Crystal record: NbPo2H (R3m)

The starting structure is a guess, made by putting other elements into another crystal's structure, with its cell estimated from like compounds, by learned potentials and a fit to DFT's volumes. The last HSE06+D3 run on this cell left a force of 0.07 eV/Å, so it isn't at rest in the electronic state that this run found.

We optimised the atoms and lattice with plane-wave HSE06+D3 in VASP, keeping the symmetry. We then ran r2SCAN+rVV10+SOC (our DFT code) on the result. For comparison we relaxed it with r2SCAN+D3(BJ) (our DFT code).

Computing times, on virtual CPUs of a shared AMD EPYC server
Method | k-points | One run
HSE06+D3 (VASP) | 4×4×4 | not given
r2SCAN+D3(BJ) (our DFT code) | 8×8×8 | 74 s on 1 CPU
MS-B86bl (VASP) | 8×8×8 | not given
r2SCAN+rVV10+SOC (our DFT code) | 8×8×8 | 2 min on 1 CPU
HISS (our DFT code) | 5×5×5 | 79 s on 2 CPUs
One run is the wall time to compute the 4-atom cell from scratch, at fixed geometry with those k-points, plus any analysis of its bands, orbitals and charges, which differs between methods. Semilocal runs correct the energies, forces and stresses of HSE06+D3 (VASP) for a coarse k-mesh, and a single run's time leaves them out.

Spin-orbit coupling splits the 6p bands of Po by 2 eV or more, so the gaps, masses and densities of states of a method without it are rough. HSE06+D3 (VASP): In tests on layered crystals, this functional mostly had a layer's own lattice within 1%, but put the layers 2 to 3% too far apart. The HSE06+D3 k-mesh is coarse, which can put its gap about 0.05 eV off.

data_NbPo2H
_symmetry_space_group_name_H-M 'R3m'
_symmetry_Int_Tables_number 160
_cell_length_a 3.63
_cell_length_b 3.63
_cell_length_c 22.415
_cell_angle_alpha 90
_cell_angle_beta 90
_cell_angle_gamma 120
loop_
_atom_site_label
_atom_site_fract_x
_atom_site_fract_y
_atom_site_fract_z
H1 0 0 0.333
Nb1 0 0 0.0001
Po1 0 0 0.5777
Po2 0 0 0.756

Band gap (eV): HSE06+D3 gives 1.01, r2SCAN+D3(BJ) gives 0.75, r2SCAN+rVV10+SOC gives 0.56
Formation energy (eV/atom): r2SCAN+D3(BJ) gives −0.333
Volume per atom (Å³): HSE06+D3 gives 21.31, r2SCAN+D3(BJ) gives 21.85
Harmonic-mean electron mass (m_e): r2SCAN+D3(BJ) gives 0.443, r2SCAN+rVV10+SOC gives 0.434
Harmonic-mean hole mass (m_e): r2SCAN+D3(BJ) gives 0.37

In HSE06+D3 the gap is indirect; the valence edge is mainly Po p. rVV10 in our DFT code disagrees on the formation energy, giving −0.200 eV/atom. The machine-learned potential PET-MAD-S 1.6+D3(BJ) disagrees on the formation energy, giving −0.205 eV/atom.

At 0 K, rVV10 in our DFT code finds no imaginary vibration at the zone centre.